Relaxed structures from a DFT study of interstitial H near the interface of amorphous HfO2 on amorphous InGa3Zn2O8

They can include metastable forms and reference structures, such as a clean host or a free molecule. Learned potentials proposed many of the starting structures, and made any amorphous part.

A periodic cell (Ga30HHf40In10O160Zn20, charge -1), relaxed in r2SCAN:
261
Lattice="11 0 0 0 11 0 0 0 25.96" pbc="T T T"
Ga 0.868 4.836 0.178
O 0.65 1.354 0.39
Ga 1.801 9.378 0.554
O 4.286 0.007 0.661
O 4.507 5.744 0.735
O 0.468 8.12 0.841
O 10.281 5.841 0.924
O 3.432 8.469 0.903
Zn 4.786 1.901 1.006
In 9.752 2.466 1.109
O 7.703 9.979 1.28
Zn 7.302 0.87 1.702
O 1.832 5.537 1.65
O 7.176 5.874 1.696
Zn 7.072 7.992 1.771
In 9.791 9.821 1.803
O 1.061 10.399 1.938
Ga 1.416 1.324 2.139
O 6.231 2.651 2.144
Zn 5.707 4.597 2.086
Ga 4.5 9.803 2.097
O 3.17 2.059 2.186
Ga 0.503 6.793 2.252
O 9.004 7.789 2.333
O 0.592 3.073 2.379
O 9.338 0.876 2.462
In 3.461 6.793 2.471
O 8.895 3.751 2.562
Ga 8.875 5.639 2.555
Zn 2.637 3.874 2.705
O 5.229 8.109 2.841
O 5.773 0.093 2.974
O 1.703 7.879 3.141
O 4.239 4.94 3.38
O 10.583 5.826 3.542
O 3.343 10.19 3.485
Zn 4.046 1.036 3.73
Zn 7.545 2.91 3.651
Ga 1.487 9.69 3.728
Ga 0.16 4.103 3.893
O 10.305 9.675 3.94
O 1.171 0.808 4.053
O 8.165 6.076 4.309
In 10.082 0.829 4.506
In 9.04 7.994 4.484
Ga 6.739 10.723 4.482
O 1.898 4.323 4.55
Ga 5.444 7.939 4.702
O 7.088 8.953 4.672
O 8.016 1.058 4.923
O 3.468 6.952 4.869
O 10.247 3.018 5.058
O 6.605 3.624 5.121
Ga 3.461 5.101 5.174
O 3.673 2.017 5.28
Ga 7.223 5.247 5.619
O 1.593 9.371 5.582
O 5.889 6.497 5.713
O 5.856 0.344 5.966
In 1.875 1.3 6.022
Ga 2.742 8.084 6.114
Zn 5.061 2.948 6.196
O 4.557 8.782 6.304
O 9.709 7.973 6.418
O 10.813 0.385 6.533
Zn 0.001 9.357 6.721
Ga 7.48 1.216 6.774
Ga 10.443 3.494 6.833
O 4.069 4.577 6.837
Ga 4.698 10.474 7.086
O 1.035 2.692 7.333
O 10.516 5.226 7.341
O 2.986 0.091 7.413
O 7.913 5.289 7.358
Zn 5.623 7.332 7.388
O 6.34 2.418 7.593
O 9.107 2.402 7.621
Ga 9.112 6.74 7.682
O 2.021 7.529 7.693
O 8.347 10.854 7.743
Ga 9.98 0.689 8.247
O 7.368 7.794 8.168
Zn 0.796 6.062 8.436
O 5.777 10.529 8.552
O 0.321 9.97 8.682
In 7.715 3.667 8.777
Ga 4.166 4.699 8.784
O 4.53 6.707 8.85
Ga 7.396 9.553 8.804
Ga 2.157 10.412 8.937
Zn 1.738 2.695 9.036
O 3.744 2.877 9.088
O 10.26 7.198 9.087
Zn 5.496 1.558 9.162
Ga 2.854 7.471 9.403
O 3.495 9.262 9.483
O 5.978 4.662 9.563
O 2.346 5.556 9.599
Ga 10.632 8.759 10.023
O 1.908 0.775 10.106
O 10.003 1.144 10.1
O 7.246 1.95 10.078
In 6.329 6.698 10.077
O 8.799 9.699 10.153
O 6.33 8.875 10.425
O 1.416 8.01 10.563
O 8.722 4.168 10.701
Ga 4.815 9.943 10.677
O 4.831 0.756 10.764
O 1.175 3.241 10.762
O 8.23 7.13 10.856
Ga 8.363 0.729 10.97
In 3.318 2.068 11.167
Zn 0.453 0.325 11.325
Ga 1.882 4.886 11.427
O 3.628 4.123 11.523
Zn 7.194 3.178 11.648
Ga 9.137 5.774 11.577
Ga 7.836 8.869 11.643
O 10.931 5.354 11.751
O 10.888 9.525 11.849
In 10.311 3.034 11.914
O 5.282 6.674 11.883
O 7.454 10.661 12.238
Ga 1.215 8.062 12.429
O 4.427 9.363 12.366
O 8.468 1.906 12.505
Ga 4.825 5.055 12.463
O 2.164 6.388 12.755
O 0.249 1.413 12.876
O 3.063 1.122 13.011
O 6.19 3.957 12.988
H 8.581 5.709 13.105
Zn 5.681 8.132 13.167
O 1.56 3.919 13.313
O 7.628 8.206 13.358
O 10.698 7.495 13.465
Zn 3.443 10.294 13.629
Zn 10.102 9.345 13.813
O 10.015 3.906 13.912
Hf 0.264 5.518 13.862
Hf 1.733 2.136 14.045
O 2.19 8.634 14.026
Hf 7.433 0.7 14.074
O 4.317 5.25 14.295
Zn 8.35 6.797 14.532
O 5.817 1.957 14.746
Hf 3.206 6.925 14.659
O 8.83 10.498 14.768
Hf 5.628 3.928 15.041
O 4.965 7.898 14.952
O 0.325 10.38 15.017
O 8.573 2.001 15.299
O 1.674 5.714 15.334
O 6.052 10.534 15.266
O 7.339 4.963 15.449
O 3.273 2.619 15.53
O 3.196 10.667 15.523
O 10.025 5.854 15.575
O 0.714 1.858 15.794
Hf 9.15 3.935 15.777
Hf 10.03 0.685 15.993
Hf 4.641 0.94 16.113
Hf 1.607 9.393 16.146
O 7.875 7.686 16.204
Hf 6.157 8.806 16.438
O 2.766 7.663 16.582
O 0 8.006 16.743
O 10.991 3.98 16.962
Hf 0.647 6.106 17.039
O 5.49 3.944 17.058
Hf 1.91 2.909 17.166
O 10.081 10.306 17.487
O 5.995 1.174 17.608
O 5.463 7.14 17.578
O 8.46 4.232 17.687
Hf 9.147 8.403 17.714
O 9.622 1.781 17.798
Hf 6.862 5.593 17.795
O 3.537 1.791 17.893
O 7.494 9.618 17.875
O 4.929 9.69 17.902
O 2.132 10.051 17.914
O 2.173 4.78 17.991
Hf 3.686 8.037 18.435
O 1.102 1.76 18.633
O 8.246 6.787 18.713
Hf 5.321 2.802 18.805
Hf 10.082 3.587 18.863
O 10.753 5.688 18.87
O 1.672 7.476 18.996
Hf 10.098 0.386 19.199
Hf 6.432 10.888 19.192
Hf 2.701 0.442 19.328
O 6.119 4.738 19.433
O 10.136 8.373 19.527
O 3.84 6.388 19.657
O 6.954 2.067 19.788
Hf 1.793 5.584 19.905
O 4.668 0.898 19.991
O 3.287 9.387 20.094
O 8.381 10.764 20.078
O 0.775 10.748 20.186
O 0.741 3.866 20.321
O 8.893 4.475 20.259
O 9.869 2.042 20.418
O 4.206 3.406 20.418
Hf 9.466 6.454 20.442
Hf 0.961 8.731 20.497
O 6.149 9.703 20.898
O 2.392 1.546 21.144
Hf 4.751 5.291 21.173
Hf 7.626 3.239 21.272
O 0.411 6.744 21.255
O 8.068 7.651 21.319
Hf 0.578 2.232 21.488
O 2.666 5.556 21.737
Hf 8.107 9.601 21.778
Hf 4.386 9.022 21.867
O 10.267 9.42 21.919
Hf 4.233 1.98 21.994
O 6.651 4.883 21.983
O 5.288 7.151 22.002
O 2.288 8.408 22.131
O 6.242 2.122 22.496
O 9.136 5.697 22.495
O 4.268 10.94 22.525
O 8.725 2.76 22.909
O 4.256 3.949 22.895
Hf 7.231 6.664 22.951
O 0.504 3.425 23.094
Hf 1.639 6.736 23.061
O 0.43 0.905 23.217
O 7.129 8.718 23.438
O 8.667 10.732 23.457
Hf 10.661 10.125 23.718
Hf 9.702 4.314 23.816
O 3.188 1.696 24.01
O 0.359 8.192 23.968
O 4.252 8.904 24.017
Hf 7.112 2.211 24.402
O 3.102 6.339 24.396
O 0.304 5.769 24.485
O 5.787 5.956 24.466
Hf 3.939 10.847 24.561
O 6.09 0.31 24.695
Hf 1.287 2.145 24.654
O 8.425 6.716 24.747
Hf 4.148 4.469 24.777
O 8.029 3.983 24.972
O 1.926 10.315 24.953
Hf 7.493 9.925 25.112
O 5.435 3.002 25.401
Hf 10.194 7.345 25.378
Hf 4.617 7.443 25.369
O 10.676 3.484 25.506
O 2.331 3.809 25.456
O 9.602 9.422 25.474
Zn 7.233 5.511 25.798
O 8.228 1.346 25.884
O 6.264 8.397 25.955

A periodic cell (Ga30HHf40In10O160Zn20, charge -1), relaxed in r2SCAN:
261
Lattice="11 0 0 0 11 0 0 0 25.96" pbc="T T T"
O 6.285 8.35 0.013
Ga 0.866 4.826 0.186
O 0.621 1.311 0.372
Ga 1.809 9.331 0.542
O 4.511 5.722 0.741
O 4.271 10.971 0.662
O 0.538 8.022 0.804
O 3.447 8.434 0.909
Zn 4.756 1.873 0.971
O 10.262 5.812 0.953
In 9.723 2.421 1.081
O 7.676 9.942 1.33
Zn 7.266 0.838 1.704
O 1.825 5.488 1.678
O 7.177 5.844 1.705
Zn 7.075 7.947 1.789
In 9.773 9.804 1.817
O 1.032 10.343 1.928
Ga 1.395 1.277 2.116
O 6.206 2.604 2.136
Zn 5.696 4.558 2.065
Ga 4.494 9.753 2.085
O 3.15 2.01 2.172
Ga 0.499 6.756 2.261
O 9.035 7.77 2.328
O 0.583 3.017 2.377
O 9.334 0.846 2.467
Ga 8.892 5.589 2.52
In 3.461 6.75 2.454
O 8.89 3.703 2.553
Zn 2.624 3.824 2.692
O 5.226 8.062 2.858
O 5.76 0.043 2.979
O 1.698 7.837 3.155
O 4.232 4.885 3.373
O 3.337 10.146 3.472
Zn 7.54 2.85 3.616
O 10.584 5.783 3.56
Zn 4.045 0.993 3.696
Ga 1.494 9.648 3.721
Ga 0.158 4.053 3.88
O 10.304 9.632 3.974
O 1.171 0.746 4.053
O 8.165 6.042 4.276
In 10.084 0.787 4.497
In 9.066 7.936 4.482
Ga 6.747 10.64 4.458
O 1.891 4.253 4.558
Ga 5.449 7.872 4.707
O 7.105 8.875 4.682
O 8.018 0.968 4.925
O 3.462 6.888 4.871
O 10.234 2.954 5.029
O 6.593 3.551 5.086
Ga 3.457 5.038 5.154
O 3.679 1.954 5.261
Ga 7.211 5.179 5.543
O 1.619 9.324 5.584
O 5.888 6.424 5.712
O 5.866 0.239 5.959
In 1.897 1.23 6.013
Ga 2.757 8.026 6.113
Zn 5.058 2.887 6.163
O 4.573 8.69 6.322
O 9.745 7.897 6.444
O 10.815 0.323 6.546
Zn 0.022 9.315 6.689
Ga 7.458 1.099 6.759
Ga 10.442 3.396 6.799
O 4.068 4.515 6.824
Ga 4.739 10.377 7.099
O 1.055 2.647 7.305
O 7.943 5.182 7.259
O 10.535 5.151 7.261
O 3.031 0.012 7.394
Zn 5.66 7.228 7.408
O 6.316 2.317 7.559
O 9.091 2.31 7.566
Ga 9.11 6.62 7.611
O 2.025 7.459 7.698
O 8.326 10.749 7.765
Ga 9.936 0.626 8.212
O 7.408 7.651 8.203
Zn 0.915 5.903 8.251
O 5.792 10.407 8.583
In 7.687 3.603 8.674
O 0.396 9.839 8.658
Ga 4.192 4.663 8.755
Ga 7.449 9.418 8.841
O 4.532 6.664 8.86
Ga 2.204 10.351 8.912
Zn 1.761 2.659 9.02
O 3.761 2.862 9.125
Zn 5.478 1.52 9.157
O 10.203 6.905 9.191
Ga 2.849 7.4 9.437
O 5.995 4.635 9.525
O 2.351 5.473 9.552
O 3.47 9.187 9.577
O 1.953 0.793 9.982
O 9.919 1.004 10.044
Ga 10.724 8.706 10.018
O 7.183 2.037 10.078
O 8.946 9.33 10.111
In 6.305 6.638 10.186
O 8.854 4.16 10.43
O 6.426 8.843 10.463
O 1.346 7.849 10.584
O 1.069 3.172 10.726
Ga 9.543 5.871 10.656
Ga 4.869 9.887 10.691
O 4.841 0.709 10.752
Ga 8.31 0.921 11.017
O 8.136 6.862 11.146
Zn 0.503 0.467 11.172
In 3.344 2.021 11.197
Ga 1.795 4.838 11.363
Zn 7.211 3.461 11.562
O 3.477 4.061 11.618
O 10.966 5.369 11.673
Ga 7.949 8.814 11.678
O 5.007 6.76 11.812
O 0.094 9.614 11.836
In 10.276 3.132 12.009
O 7.733 10.673 12.224
O 4.553 9.423 12.417
O 8.359 2.105 12.495
Ga 4.623 5.14 12.475
Ga 1.159 8.057 12.492
O 6.088 4.151 12.835
O 2.107 6.34 12.794
O 2.845 0.977 12.919
O 0.01 1.298 12.856
Zn 5.689 8.065 13.203
O 1.284 3.747 13.331
O 7.591 8.206 13.348
O 10.607 7.446 13.412
Zn 10.356 10.391 13.463
O 9.71 4.218 13.744
Zn 3.481 10.255 13.665
Hf 0.238 5.538 13.86
O 2.149 8.638 14.042
Hf 7.463 0.861 14.142
Hf 1.622 1.99 14.108
O 4.304 5.307 14.322
H 7.494 3.585 14.45
Zn 8.949 7.534 14.537
O 5.737 2.021 14.688
Hf 3.196 6.953 14.717
O 8.931 10.641 14.751
Hf 5.782 4.06 14.995
O 4.932 7.989 14.985
O 0.503 10.669 15.045
O 1.652 5.712 15.34
O 6.148 10.639 15.303
O 8.601 2.042 15.414
O 3.089 2.53 15.489
O 3.29 10.643 15.544
Hf 8.836 4.17 15.632
O 10.014 5.938 15.58
O 7.153 5.394 15.717
O 0.559 2.039 15.822
Hf 10.011 0.793 16.135
Hf 4.627 1.039 16.109
O 7.993 8.019 16.131
Hf 1.583 9.437 16.173
Hf 6.182 8.899 16.442
O 2.748 7.697 16.605
O 0.004 8.072 16.712
O 5.438 3.875 16.999
O 10.966 4.064 17.003
Hf 0.617 6.132 17.04
Hf 1.853 2.982 17.166
O 5.963 1.193 17.632
O 8.399 4.23 17.632
O 5.477 7.216 17.582
O 10.16 10.348 17.562
Hf 9.155 8.498 17.749
Hf 6.816 5.653 17.808
O 9.534 1.77 17.925
O 3.509 1.858 17.892
O 2.163 10.086 17.915
O 2.171 4.848 17.994
O 4.952 9.723 17.97
O 7.504 9.699 17.956
Hf 3.687 8.095 18.446
O 1.072 1.795 18.618
O 8.242 6.84 18.656
Hf 5.285 2.837 18.791
Hf 10.01 3.622 18.801
O 10.733 5.759 18.879
O 1.658 7.53 19.016
Hf 6.395 10.926 19.234
Hf 10.049 0.394 19.31
Hf 2.663 0.5 19.328
O 6.02 4.759 19.418
O 10.126 8.422 19.576
O 3.831 6.456 19.681
O 6.916 2.089 19.808
Hf 1.772 5.628 19.9
O 4.621 0.925 20.015
O 3.255 9.416 20.122
O 8.813 4.512 20.189
O 0.775 10.772 20.198
O 8.337 10.804 20.174
O 0.698 3.919 20.302
O 4.155 3.421 20.418
Hf 9.458 6.469 20.42
O 9.822 2.089 20.487
Hf 0.965 8.758 20.524
O 6.129 9.717 20.96
O 2.349 1.595 21.162
Hf 4.737 5.292 21.151
Hf 7.658 3.223 21.279
O 0.394 6.77 21.271
O 8.049 7.653 21.317
Hf 0.55 2.329 21.505
O 2.645 5.564 21.736
Hf 8.088 9.596 21.824
Hf 4.362 9.018 21.869
O 10.247 9.47 21.944
Hf 4.212 1.985 21.977
O 6.638 4.862 21.966
O 5.293 7.147 22.024
O 2.275 8.41 22.169
O 9.131 5.65 22.432
O 6.231 2.113 22.503
O 4.213 10.939 22.526
O 4.237 3.943 22.89
Hf 7.23 6.629 22.922
O 8.699 2.786 22.971
O 0.465 3.476 23.129
Hf 1.62 6.728 23.062
O 0.406 0.926 23.23
O 7.207 8.658 23.512
O 8.646 10.741 23.51
Hf 10.646 10.144 23.743
Hf 9.636 4.374 23.888
O 3.16 1.697 24.034
O 0.298 8.181 23.955
O 4.277 8.901 24.024
Hf 7.103 2.169 24.395
O 3.1 6.33 24.401
O 0.311 5.772 24.521
O 5.791 5.926 24.466
Hf 1.256 2.16 24.649
Hf 3.912 10.844 24.552
O 6.059 0.282 24.694
O 8.495 6.495 24.703
Hf 4.133 4.449 24.765
O 1.911 10.267 24.945
O 8.02 3.889 25.088
Hf 7.48 9.927 25.154
Hf 4.631 7.423 25.347
O 5.416 2.979 25.397
Hf 10.181 7.338 25.39
O 10.669 3.478 25.528
O 2.325 3.802 25.474
O 9.588 9.389 25.523
Zn 7.193 5.457 25.807
O 8.201 1.249 25.893

A periodic cell (Ga30HHf40In10O160Zn20, charge +1), relaxed in r2SCAN:
261
Lattice="11 0 0 0 11 0 0 0 25.96" pbc="T T T"
Ga 0.908 4.849 0.197
O 0.655 1.318 0.352
Ga 1.845 9.345 0.552
O 4.549 5.743 0.73
O 4.314 10.986 0.656
O 0.621 7.997 0.794
O 10.3 5.826 0.949
O 3.492 8.462 0.909
Zn 4.785 1.886 0.994
In 9.746 2.447 1.079
O 7.709 9.969 1.334
Zn 7.295 0.857 1.732
O 1.856 5.497 1.692
O 7.199 5.865 1.716
Zn 7.105 7.971 1.791
In 9.79 9.83 1.844
O 1.03 10.348 1.926
Ga 1.4 1.283 2.118
O 6.246 2.61 2.133
Zn 5.741 4.568 2.104
Ga 4.519 9.775 2.1
O 3.158 2.011 2.168
Ga 0.523 6.764 2.278
O 9.066 7.786 2.33
O 0.592 3.022 2.366
In 3.483 6.77 2.447
O 9.346 0.877 2.477
Ga 8.908 5.607 2.538
O 8.913 3.722 2.555
Zn 2.635 3.826 2.688
O 5.252 8.077 2.855
O 5.768 0.056 2.998
O 1.71 7.857 3.168
O 4.241 4.892 3.357
O 3.336 10.161 3.469
Zn 7.578 2.852 3.637
O 10.595 5.791 3.564
Zn 4.046 1.001 3.704
Ga 1.496 9.668 3.73
Ga 0.151 4.053 3.87
O 10.289 9.65 4.003
O 1.153 0.752 4.059
O 8.175 6.054 4.293
In 10.061 0.794 4.523
O 1.884 4.268 4.547
In 9.055 7.951 4.494
Ga 6.736 10.652 4.491
Ga 5.46 7.874 4.709
O 7.104 8.888 4.697
O 3.493 6.905 4.838
O 7.989 0.996 4.944
O 10.211 2.964 5.021
O 6.56 3.596 5.039
Ga 3.452 5.055 5.121
O 3.659 1.987 5.244
Ga 7.216 5.187 5.56
O 1.593 9.328 5.593
O 5.909 6.448 5.744
O 5.847 0.221 5.998
In 1.879 1.279 6.002
Zn 5.035 2.935 6.124
Ga 2.75 8.035 6.068
O 4.55 8.698 6.323
O 9.695 7.903 6.477
O 10.797 0.335 6.588
Zn 10.983 9.321 6.684
Ga 7.401 1.139 6.787
Ga 10.369 3.392 6.797
O 4.008 4.559 6.814
Ga 4.706 10.377 7.123
O 1.032 2.718 7.274
O 7.969 5.135 7.268
O 10.534 5.151 7.277
O 3 0.035 7.382
Zn 5.604 7.247 7.42
O 9.03 2.298 7.545
O 6.229 2.358 7.524
Ga 9.112 6.579 7.607
O 2.016 7.399 7.639
O 8.258 10.717 7.747
Zn 1.096 5.727 8.03
Ga 9.839 0.634 8.209
O 7.353 7.588 8.304
Ga 4.193 4.688 8.725
O 0.342 9.765 8.674
O 5.704 10.285 8.655
In 7.633 3.583 8.751
Ga 7.405 9.397 8.825
O 4.488 6.721 8.896
Ga 2.132 10.354 8.863
Zn 1.768 2.636 8.968
O 3.728 2.913 9.147
Zn 5.337 1.641 9.184
O 10.049 6.919 9.254
Ga 2.774 7.415 9.4
O 5.966 4.688 9.454
O 2.367 5.47 9.524
O 3.361 9.191 9.584
O 1.864 0.789 9.926
O 7.125 1.903 9.85
O 9.842 0.968 10.043
Ga 10.666 8.643 10.027
In 6.26 6.635 10.167
O 8.873 9.256 10.153
O 9.104 3.987 10.313
O 6.391 8.781 10.538
Ga 9.667 5.705 10.564
O 1.287 7.799 10.602
Ga 4.813 9.912 10.606
O 4.681 0.725 10.736
O 1.226 3.175 10.732
Ga 8.224 1.192 11.017
Zn 0.425 0.334 11.065
In 3.183 2.024 11.263
Ga 1.896 4.886 11.325
O 8.029 6.118 11.434
O 3.518 4.05 11.739
O 0.058 5.348 11.663
Ga 7.84 9.194 11.692
In 10.42 3.082 11.938
O 5.171 6.572 11.948
O 10.994 9.552 11.876
H 7.962 6.839 12.179
O 7.472 10.903 12.17
Zn 7.886 4.197 12.429
O 4.523 9.417 12.372
O 8.364 2.233 12.533
Ga 1.114 8.044 12.496
Ga 4.777 4.956 12.617
O 10.944 1.205 12.706
O 2.121 6.335 12.818
O 2.675 1.023 13.002
O 6.18 3.901 13.125
O 7.702 8.003 13.054
Zn 5.67 8.062 13.131
O 1.081 3.633 13.358
O 10.591 7.375 13.417
Zn 10.297 10.494 13.45
O 9.438 4.441 13.638
Zn 3.386 10.295 13.56
Hf 0.261 5.476 13.846
O 2.069 8.66 14.039
Hf 7.185 0.947 14.058
Hf 1.337 1.854 14.258
O 4.303 5.214 14.456
Zn 9.049 7.518 14.535
O 8.754 10.764 14.588
Hf 3.178 6.94 14.679
O 5.413 1.915 14.864
O 4.976 7.914 14.922
O 0.421 10.972 15.146
Hf 5.678 3.927 15.182
O 6.134 10.538 15.245
O 10.584 2.416 15.294
O 1.682 5.706 15.321
O 8.041 2.172 15.41
O 3.146 10.645 15.466
O 7.278 5.011 15.638
O 10.157 5.814 15.642
O 2.54 2.569 15.669
Hf 9.188 3.989 15.773
Hf 9.652 0.866 16.07
O 8.061 7.965 16.061
Hf 1.514 9.516 16.168
Hf 4.678 0.644 16.318
Hf 6.202 8.775 16.391
O 2.688 7.72 16.564
O 10.985 8.088 16.687
O 0.151 3.996 17.109
Hf 0.742 6.201 17.059
O 5.366 3.96 17.157
Hf 1.996 3.099 17.452
O 10.087 10.384 17.47
O 5.53 7.194 17.569
O 4.819 9.788 17.578
O 6.101 1.166 17.695
O 8.541 4.29 17.669
Hf 6.889 5.575 17.806
Hf 9.155 8.494 17.773
O 3.607 1.799 17.946
O 9.503 1.846 17.878
O 2.161 10.068 17.91
O 2.334 5.016 18.016
O 7.445 9.623 17.965
Hf 3.687 8.107 18.402
O 1.069 1.653 18.544
O 8.271 6.83 18.652
Hf 5.383 2.798 18.868
Hf 10.107 3.633 18.887
O 10.807 5.767 18.882
O 1.708 7.57 19.018
Hf 10.25 0.447 19.196
Hf 6.619 0.008 19.335
Hf 2.784 0.431 19.375
O 6.191 4.729 19.471
O 10.17 8.428 19.555
O 3.902 6.5 19.698
O 7.057 2.09 19.855
Hf 1.845 5.683 19.941
O 4.763 0.929 20.036
O 3.463 9.447 20.041
O 8.537 10.811 20.134
O 0.897 3.859 20.182
O 8.921 4.517 20.244
O 0.882 10.752 20.216
O 9.978 2.09 20.448
O 4.245 3.442 20.437
Hf 9.504 6.484 20.432
Hf 0.96 8.762 20.567
O 6.271 9.78 20.984
O 2.446 1.599 21.108
Hf 4.795 5.333 21.188
Hf 7.684 3.3 21.334
O 0.445 6.763 21.283
O 8.13 7.688 21.32
Hf 0.65 2.324 21.525
O 2.715 5.589 21.758
Hf 8.23 9.628 21.839
Hf 4.466 9.045 21.865
Hf 4.276 2.014 22.028
O 6.679 4.912 22.016
O 5.376 7.188 22.024
O 10.371 9.453 21.969
O 2.365 8.424 22.105
O 9.178 5.685 22.439
O 6.283 2.151 22.514
O 4.274 10.96 22.521
O 4.292 3.979 22.909
O 8.75 2.829 22.973
Hf 7.306 6.681 22.953
O 0.521 3.51 23.104
Hf 1.696 6.763 23.096
O 0.507 0.948 23.206
O 7.318 8.702 23.512
O 8.772 10.764 23.514
Hf 10.764 10.166 23.786
Hf 9.684 4.413 23.91
O 3.213 1.712 24.017
O 0.393 8.201 23.975
O 4.337 8.919 24.012
Hf 7.141 2.197 24.425
O 3.163 6.366 24.405
O 0.368 5.791 24.516
O 5.855 5.963 24.474
Hf 3.964 10.854 24.557
O 6.111 0.3 24.674
Hf 1.309 2.197 24.66
O 8.562 6.488 24.714
Hf 4.192 4.486 24.8
O 1.946 10.277 24.941
O 8.083 3.897 25.122
Hf 7.558 9.978 25.165
O 5.458 2.994 25.405
Hf 10.243 7.358 25.405
Hf 4.697 7.457 25.367
O 10.724 3.494 25.522
O 2.376 3.828 25.476
O 9.668 9.409 25.541
Zn 7.244 5.47 25.824
O 8.241 1.243 25.884
O 6.358 8.382 25.952
